Relaxed crystal structures

NaYVO4 (P-421m), relaxed in r2SCAN+U:
{"group": "P-42_1m", "cell": {"a": 5.349, "c": 11.829}, "sites": [["Na", "4e", 0.2562, 0.7562, 0.5972], ["Y", "4e", 0.2725, 0.7725, 0.8897], ["V", "4e", 0.2577, 0.7577, 0.2642], ["O", "4e", 0.2903, 0.7903, 0.4046], ["O", "4e", 0.197, 0.697, 0.0686], ["O", "4d", 0, 0, 0.23], ["O", "2c", 0, 0.5, 0.2602], ["O", "2c", 0, 0.5, 0.7939]]}

NaYVO4 (P-421m), relaxed in HSE06:
{"group": "P-42_1m", "cell": {"a": 5.338, "c": 11.824}, "sites": [["Na", "4e", 0.2564, 0.7564, 0.5968], ["Y", "4e", 0.2733, 0.7733, 0.89], ["V", "4e", 0.2576, 0.7576, 0.2634], ["O", "4e", 0.2883, 0.7883, 0.4027], ["O", "4e", 0.1965, 0.6965, 0.0682], ["O", "4d", 0, 0, 0.2294], ["O", "2c", 0, 0.5, 0.2592], ["O", "2c", 0, 0.5, 0.7938]]}

LiYVO4 (P-421m), relaxed in r2SCAN+U:
{"group": "P-42_1m", "cell": {"a": 5.444, "c": 10.447}, "sites": [["Li", "2b", 0, 0, 0.5], ["Li", "2c", 0, 0.5, 0.4692], ["Y", "4e", 0.2745, 0.7745, 0.8743], ["V", "4e", 0.2581, 0.7581, 0.281], ["O", "4e", 0.2755, 0.7755, 0.4437], ["O", "4e", 0.1963, 0.6963, 0.077], ["O", "4d", 0, 0, 0.2509], ["O", "2c", 0, 0.5, 0.2833], ["O", "2c", 0, 0.5, 0.778]]}

LiYVO4 (Pbcm), relaxed in r2SCAN+U:
{"group": "Pbcm", "cell": {"a": 10.429, "b": 5.493, "c": 5.384}, "sites": [["Li", "4c", 0.4708, 0.25, 0], ["Y", "4d", 0.8737, 0.9714, 0.25], ["V", "4d", 0.2819, 0.9883, 0.25], ["O", "4d", 0.4443, 0.9595, 0.25], ["O", "4d", 0.0777, 0.0685, 0.25], ["O", "4c", 0.2755, 0.25, 0], ["O", "4c", 0.7697, 0.25, 0]]}

CaY2V2O8 (P-421m), relaxed in r2SCAN+U:
{"group": "P-42_1m", "cell": {"a": 5.484, "c": 11.165}, "sites": [["Ca", "2b", 0, 0, 0.5], ["Y", "4e", 0.2751, 0.7751, 0.882], ["V", "4e", 0.2573, 0.7573, 0.2582], ["O", "4e", 0.296, 0.796, 0.4089], ["O", "4e", 0.1963, 0.6963, 0.0717], ["O", "4d", 0, 0, 0.2359], ["O", "2c", 0, 0.5, 0.2619], ["O", "2c", 0, 0.5, 0.8]]}

LiYVO4 (Pnma), relaxed in r2SCAN+U:
{"group": "Pnma", "cell": {"a": 11.265, "b": 6.229, "c": 5.106}, "sites": [["Li", "4a", 0, 0, 0], ["Y", "4c", 0.2701, 0.25, -0.0006], ["V", "4c", 0.0771, 0.25, 0.4358], ["O", "4c", 0.0937, 0.25, 0.7749], ["O", "4c", 0.4418, 0.25, 0.2316], ["O", "8d", 0.1619, 0.0329, 0.2757]]}

LiYVO4 (P4/nmm), relaxed in r2SCAN+U:
{"group": "P4/nmm", "origin": 2, "cell": {"a": 3.763, "c": 11.367}, "sites": [["Li", "2b", 0.75, 0.25, 0.5], ["Y", "2c", 0.25, 0.25, 0.896], ["V", "2c", 0.25, 0.25, 0.294], ["O", "2c", 0.25, 0.25, 0.4445], ["O", "2a", 0.75, 0.25, 0], ["O", "4f", 0.75, 0.25, 0.2492]]}
